Relaxed structures: I41md TaP(001) on P63mc GaN(10-10)

3 cells of TaP(001) on 2 of GaN(10-10), with [010] along [1-210]; the film is strained by +4.1% and −4.1% in the plane and +0.4% along its normal. The learned potential PET-MAD placed the film on the substrate, for up to three pairs of terminations. DFT then relaxed up to 6 Å on each side of the interface, with the rest of the substrate held and the rest of the film rigid, and the same atoms of each slab alone.

The interface (28 Ga, 28 N, 15 P and 15 Ta atoms), relaxed in r2SCAN+rVV10:
86
Lattice="3.1824 0 0 0 10.3655 0 0 0 46.08" pbc="T T F"
N 0.001 3.224 7.09
N 0.001 8.407 7.09
Ga 3.181 5.015 7.354
Ga 3.181 10.198 7.354
Ga 1.593 2.605 7.894
Ga 1.593 7.788 7.894
N 1.591 0.658 7.968
N 1.591 5.841 7.968
N 1.592 3.223 9.815
N 1.592 8.406 9.815
Ga 1.59 5.163 9.869
Ga 1.59 10.346 9.869
N 3.181 0.646 10.732
Ga 0.001 2.606 10.723
N 3.181 5.829 10.732
Ga 0.001 7.788 10.723
Ga 0 0 12.571
N 0 3.23 12.571
Ga 0 5.183 12.571
N 0 8.413 12.571
N 1.591 0.639 13.49
Ga 1.591 2.591 13.49
N 1.591 5.822 13.49
Ga 1.591 7.774 13.49
Ga 1.591 0 15.327
N 1.591 3.23 15.327
Ga 1.591 5.183 15.327
N 1.591 8.413 15.327
N 0 0.639 16.246
Ga 0 2.591 16.246
N 0 5.822 16.246
Ga 0 7.774 16.246
Ga 0 0 18.083
N 0 3.23 18.083
Ga 0 5.183 18.083
N 0 8.413 18.083
N 1.591 0.639 19.002
Ga 1.591 2.591 19.002
N 1.591 5.822 19.002
Ga 1.591 7.774 19.002
N 1.592 3.245 20.813
Ga 1.591 5.198 20.85
N 1.591 8.426 20.815
Ga 1.591 0.003 20.85
Ga 0.001 2.59 21.702
Ga 3.182 7.807 21.733
N 0 0.645 21.791
N 0 5.853 21.785
N 0.001 3.275 23.483
N 3.179 8.44 23.54
Ga 0.001 5.221 23.626
Ga 0 0.025 23.657
Ga 1.593 2.778 24.442
N 1.591 0.741 24.602
Ga 1.587 7.847 24.565
N 1.592 5.704 24.674
Ta 1.595 4.672 26.523
Ta 1.595 1.174 26.606
Ta 1.598 8.08 27.132
P 0.004 2.932 27.576
P 0.005 6.245 27.659
P 0.005 9.917 27.666
Ta 1.595 2.92 29.547
Ta 1.595 6.325 29.622
Ta 1.595 9.871 29.617
P 0.004 1.218 30.541
P 0.004 4.618 30.545
P 0.004 8.099 30.552
Ta 0.004 2.919 32.414
Ta 0.004 6.374 32.414
Ta 0.004 9.829 32.414
P 1.596 1.191 33.371
P 1.596 4.646 33.371
P 1.596 8.101 33.371
Ta 0.006 1.181 35.286
Ta 0.006 4.636 35.286
Ta 0.006 8.092 35.286
P 1.598 2.908 36.233
P 1.598 6.363 36.233
P 1.598 9.818 36.233
Ta 1.6 1.178 38.138
Ta 1.6 4.633 38.138
Ta 1.6 8.088 38.138
P 0.006 2.905 39.078
P 0.006 6.36 39.078
P 0.006 9.815 39.078

The strained slab of I41md TaP(001) alone (15 P and 15 Ta atoms), relaxed in r2SCAN+rVV10:
30
Lattice="3.1824 0 0 0 10.3655 0 0 0 25.6" pbc="T T F"
Ta 1.6 1.236 6.609
Ta 1.6 4.691 6.609
Ta 1.6 8.146 6.609
P 0.009 2.964 7.438
P 0.009 6.419 7.438
P 0.009 9.874 7.438
Ta 1.601 2.963 9.372
Ta 1.601 6.419 9.372
Ta 1.601 9.874 9.372
P 0.009 1.236 10.325
P 0.009 4.691 10.325
P 0.009 8.146 10.325
Ta 0.01 2.964 12.184
Ta 0.01 6.419 12.184
Ta 0.01 9.874 12.184
P 1.602 1.236 13.14
P 1.602 4.691 13.14
P 1.602 8.146 13.14
Ta 0.011 1.227 15.055
Ta 0.011 4.682 15.055
Ta 0.011 8.137 15.055
P 1.604 2.954 16.002
P 1.604 6.409 16.002
P 1.604 9.864 16.002
Ta 1.605 1.223 17.907
Ta 1.605 4.678 17.907
Ta 1.605 8.133 17.907
P 0.011 2.95 18.848
P 0.011 6.405 18.848
P 0.011 9.86 18.848
